Relaxed structures from a DFT study of Cd on Mg's site in MgO (Fm-3m)

They can include metastable forms and reference structures, such as a clean host or a free molecule. Learned potentials proposed many of the starting structures, and made any amorphous part.

A periodic cell (CdMg79O80), relaxed in r2SCAN:
160
Lattice="4.2038 8.4076 -8.4076 8.4076 8.4076 4.2038 8.4076 -8.4076 4.2038" pbc="T T T"
O 8.406 4.204 -6.305
Mg 4.202 6.286 -6.285
O 6.302 6.308 -6.307
Mg 6.323 8.408 -6.285
O 8.419 8.408 -6.293
Cd 12.61 0 -4.203
O 8.393 2.112 -4.204
Mg 10.489 2.122 -4.203
O 12.61 2.226 -4.203
Mg 4.201 4.199 -4.197
O 6.302 4.206 -4.203
Mg 8.401 4.208 -4.204
O 10.498 4.218 -4.203
Mg 12.61 4.24 -4.203
O 4.201 6.295 -4.19
Mg 6.303 6.306 -4.198
O 8.403 6.307 -4.203
Mg 10.504 6.309 -4.203
O 12.61 6.313 -4.203
O 6.313 8.408 -4.19
Mg 8.409 8.408 -4.198
O 10.51 8.408 -4.2
Mg 12.61 8.408 -4.203
O 8.403 10.508 -4.203
Mg 10.504 10.506 -4.203
O 12.61 10.503 -4.203
O 10.498 12.598 -4.203
Mg 12.61 12.575 -4.203
O 12.61 14.589 -4.203
Mg 6.304 0 -2.101
O 8.393 0 -2.093
Mg 10.488 0 -2.082
O 2.099 2.1 -2.098
Mg 4.207 2.102 -2.099
O 6.304 2.104 -2.101
Mg 8.402 2.102 -2.103
O 10.51 2.1 -2.104
Mg 12.61 2.122 -2.082
O 14.709 2.1 -2.103
O 4.202 4.202 -2.099
Mg 6.304 4.204 -2.101
O 8.406 4.202 -2.103
Mg 10.508 4.208 -2.101
O 12.61 4.218 -2.09
Mg 14.711 4.208 -2.101
O 16.814 4.204 -2.101
O 6.304 6.304 -2.101
Mg 8.407 6.301 -2.104
O 10.509 6.307 -2.103
Mg 12.61 6.309 -2.097
O 14.71 6.308 -2.101
Mg 16.81 6.306 -2.101
O 8.409 8.408 -2.105
Mg 10.513 8.408 -2.103
O 12.613 8.408 -2.103
Mg 14.709 8.408 -2.106
Mg 8.407 10.514 -2.104
O 10.509 10.508 -2.103
Mg 12.61 10.506 -2.097
O 14.71 10.508 -2.101
Mg 16.81 10.51 -2.101
Mg 10.508 12.607 -2.101
O 12.61 12.598 -2.09
Mg 14.711 12.607 -2.101
O 12.609 0 -1.977
O 10.508 -4.204 0.001
Mg 6.308 -2.106 0.001
O 8.407 -2.101 -0.002
Mg 10.508 -2.102 0.005
O 2.224 0 0.002
Mg 4.237 0 0.003
O 6.308 0 0.004
Mg 8.402 0 0.004
O 10.496 0 0.013
Mg 12.608 0 0.036
Mg 2.12 2.122 0.002
O 4.216 2.112 0.002
Mg 6.308 2.107 0.001
O 8.407 2.101 -0.002
Mg 10.508 2.102 0.005
O 12.609 2.112 0.014
Mg 14.71 2.102 0.005
Mg 4.208 4.208 0.002
O 6.307 4.206 0.001
Mg 8.407 4.199 -0.005
O 10.508 4.204 0.001
Mg 12.609 4.208 0.006
O 14.71 4.201 0.001
Mg 16.808 4.199 0
Mg 6.306 6.306 -0.003
O 8.408 6.295 -0.012
Mg 10.509 6.306 -0.003
O 12.61 6.307 0.004
Mg 14.708 6.301 0.001
O 16.801 6.295 0
Mg 18.896 6.286 0
Mg 8.409 8.408 -0.034
O 10.52 8.408 -0.011
Mg 12.615 8.408 -0.002
O 14.708 8.408 -0.002
Mg 16.779 8.408 -0.001
O 18.792 8.408 0
Mg 10.509 10.51 -0.003
O 12.61 10.509 0.004
Mg 14.708 10.514 0.001
O 8.407 8.408 1.979
Mg 6.305 -4.199 2.103
O 8.407 -4.19 2.092
Mg 10.508 -4.199 2.103
Mg 4.207 -2.102 2.103
O 6.306 -2.1 2.103
Mg 8.406 -2.098 2.099
O 10.508 -2.1 2.105
Mg 12.61 -2.106 2.106
Mg 6.307 0 2.108
O 8.403 0 2.105
Mg 10.503 0 2.105
O 12.607 0 2.107
Mg 14.712 0 2.103
Mg 4.207 2.102 2.103
O 6.306 2.1 2.103
Mg 8.406 2.098 2.099
O 10.508 2.1 2.105
Mg 12.61 2.107 2.107
O 14.712 2.104 2.103
Mg 6.305 4.199 2.103
O 8.407 4.19 2.092
Mg 10.508 4.199 2.103
O 12.61 4.206 2.105
Mg 14.712 4.204 2.103
O 16.814 4.206 2.101
O 6.307 6.308 2.105
Mg 8.407 6.286 2.084
O 10.506 6.308 2.106
Mg 12.615 6.306 2.105
O 14.712 6.304 2.103
Mg 16.81 6.306 2.101
O 18.918 6.308 2.1
Mg 10.528 8.408 2.084
O 12.623 8.408 2.095
O 10.519 -4.19 4.205
Mg 10.512 -2.098 4.205
O 12.613 -2.101 4.205
O 10.506 0 4.202
Mg 12.607 0 4.2
O 14.704 0 4.192
Mg 10.512 2.098 4.205
O 12.613 2.101 4.205
Mg 14.714 2.102 4.2
O 16.815 2.112 4.192
O 10.519 4.19 4.205
Mg 12.616 4.199 4.206
O 14.714 4.202 4.205
Mg 16.815 4.208 4.199
Mg 10.528 6.286 4.205
O 12.623 6.295 4.206
O 12.598 0 6.295
Mg 14.693 0 6.287
O 14.715 2.1 6.309
Mg 16.815 2.122 6.287
